Relaxed surfaces of ScAu2In (Fm-3m)

Miller indices refer to the conventional cell with roughly a = 6.7 Å. A slab's termination, or an adsorbate's site, needn't be the most stable one. Unless it was free, the lattice is the bulk crystal's, which may come from another functional.

A (110) slab (14 Au, 7 In and 7 Sc atoms), relaxed in r2SCAN:
28
Lattice="4.7648 0 0 0 6.7384 0 0 0 29.1943" pbc="T T F"
In 0 3.369 7.305
Sc 0 0 7.532
Au 2.382 1.608 7.469
Au 2.382 5.13 7.469
Au 0 1.719 9.809
Sc 2.382 3.369 9.778
Au 0 5.019 9.809
In 2.382 0 9.888
Sc 0 0 12.196
Au 2.382 1.704 12.215
In 0 3.369 12.219
Au 2.382 5.034 12.215
In 2.382 0 14.597
Au 0 1.675 14.597
Sc 2.382 3.369 14.597
Au 0 5.064 14.597
Sc 0 0 16.999
Au 2.382 1.704 16.979
In 0 3.369 16.975
Au 2.382 5.034 16.979
In 2.382 0 19.307
Au 0 1.719 19.386
Sc 2.382 3.369 19.417
Au 0 5.019 19.386
Sc 0 0 21.662
Au 2.382 1.608 21.725
Au 2.382 5.13 21.725
In 0 3.369 21.889

A (111) slab (16 Au, 8 In and 8 Sc atoms), relaxed in r2SCAN:
32
Lattice="4.7648 0 0 0 8.2528 0 0 0 30.4617" pbc="T T F"
In 0 2.656 7.671
Au 2.382 1.325 8.411
Au 0 5.343 8.609
Sc 2.382 3.991 9.318
Sc 0 8.233 9.399
Au 2.382 6.798 9.639
Au 0 2.702 10.63
In 2.382 1.179 11.272
In 0 5.543 11.391
Au 2.382 4.049 12.177
Au 0 8.226 12.374
Sc 2.382 6.776 13.193
Sc 0 2.767 13.406
Au 2.382 1.262 14.143
Au 0 5.572 14.372
In 2.382 4.066 15.144
In 0 0.061 15.318
Au 2.382 6.807 16.089
Au 0 2.865 16.319
Sc 2.382 1.36 17.055
Sc 0 5.603 17.268
Au 2.382 4.153 18.088
Au 0 0.078 18.285
In 2.382 6.836 19.07
In 0 2.948 19.19
Au 2.382 1.425 19.831
Au 0 5.581 20.822
Sc 0 0.136 21.144
Sc 2.382 4.146 21.062
Au 2.382 7.036 21.852
Au 0 2.801 22.051
In 2.382 1.471 22.791

A (331) slab (28 Au, 14 In and 14 Sc atoms), relaxed in r2SCAN with the first 22 atoms held:
56
Lattice="9.5295 0 0 2.3824 10.3846 0 0 0 25.7213" pbc="T T F"
Au 2.382 9.291 10.928
Au 7.147 9.291 10.928
Sc 4.765 7.652 11.315
Sc 9.53 7.652 11.315
Au 2.382 6.012 11.701
Au 7.147 6.012 11.701
In 4.765 4.372 12.088
In 9.53 4.372 12.088
Au 2.382 2.733 12.474
Au 7.147 2.733 12.474
Sc 4.765 1.093 12.861
Sc 9.53 1.093 12.861
Au 4.765 9.838 13.247
Au 9.53 9.838 13.247
In 2.382 8.198 13.634
In 7.147 8.198 13.634
Au 4.765 6.559 14.02
Au 9.53 6.559 14.02
Sc 2.382 4.919 14.407
Sc 7.147 4.919 14.407
Au 4.765 3.279 14.793
Au 9.53 3.279 14.793
In 4.772 3.155 7.519
Au 2.445 1.598 8.052
Au 7.105 1.588 8.054
Sc 0.02 0.014 8.345
Sc 4.762 0.044 8.333
Au 4.772 8.796 8.631
Au 9.536 8.844 8.629
Au 4.774 5.676 8.753
In 2.34 7.121 8.893
In 7.204 7.131 8.912
Au 9.541 2.582 9.463
Au 9.539 5.474 9.46
Sc 2.534 3.956 9.689
Sc 7.011 3.952 9.681
Au 4.775 2.156 10.295
In 2.3 0.575 10.618
In 7.244 0.597 10.632
In 2.464 1.612 15.103
In 7.05 1.589 15.089
Au 9.519 0.03 15.426
Sc 4.614 8.615 16.032
Sc 9.665 8.619 16.04
Au 7.138 7.097 16.261
Au 7.136 9.989 16.258
In 4.807 5.45 16.828
In 9.472 5.44 16.81
Au 2.373 6.895 16.969
Au 7.14 3.727 17.092
Au 2.376 3.775 17.09
Sc 9.532 2.143 17.389
Sc 4.744 2.173 17.376
Au 2.319 0.588 17.669
Au 7.189 0.598 17.667
In 2.375 9.416 18.203

A (211) slab (16 Au, 8 In and 8 Sc atoms), relaxed in r2SCAN with the first 16 atoms held:
32
Lattice="4.7648 0 0 0 11.6713 0 0 0 24.5283" pbc="T T F"
Au 2.382 0.973 10.201
Sc 2.382 3.89 10.201
Au 2.382 6.808 10.201
In 2.382 9.726 10.201
Sc 0 0 11.576
Au 0 2.918 11.576
In 0 5.836 11.576
Au 0 8.753 11.576
In 2.382 1.945 12.952
Au 2.382 4.863 12.952
Sc 2.382 7.781 12.952
Au 2.382 10.699 12.952
Au 0 0.973 14.327
Sc 0 3.89 14.327
Au 0 6.808 14.327
In 0 9.726 14.327
In 2.382 5.851 7.418
Au 2.382 8.671 7.639
Sc 2.382 11.589 7.649
Au 2.382 2.9 7.657
Au 0 4.601 8.09
Au 0 10.36 8.314
In 0 1.703 8.607
Sc 0 7.502 8.746
Sc 2.382 0.279 15.782
In 2.382 6.078 15.921
Au 2.382 9.092 16.214
Au 2.382 3.18 16.439
Au 0 4.881 16.871
Sc 0 7.864 16.88
Au 0 10.781 16.889
In 0 1.93 17.11
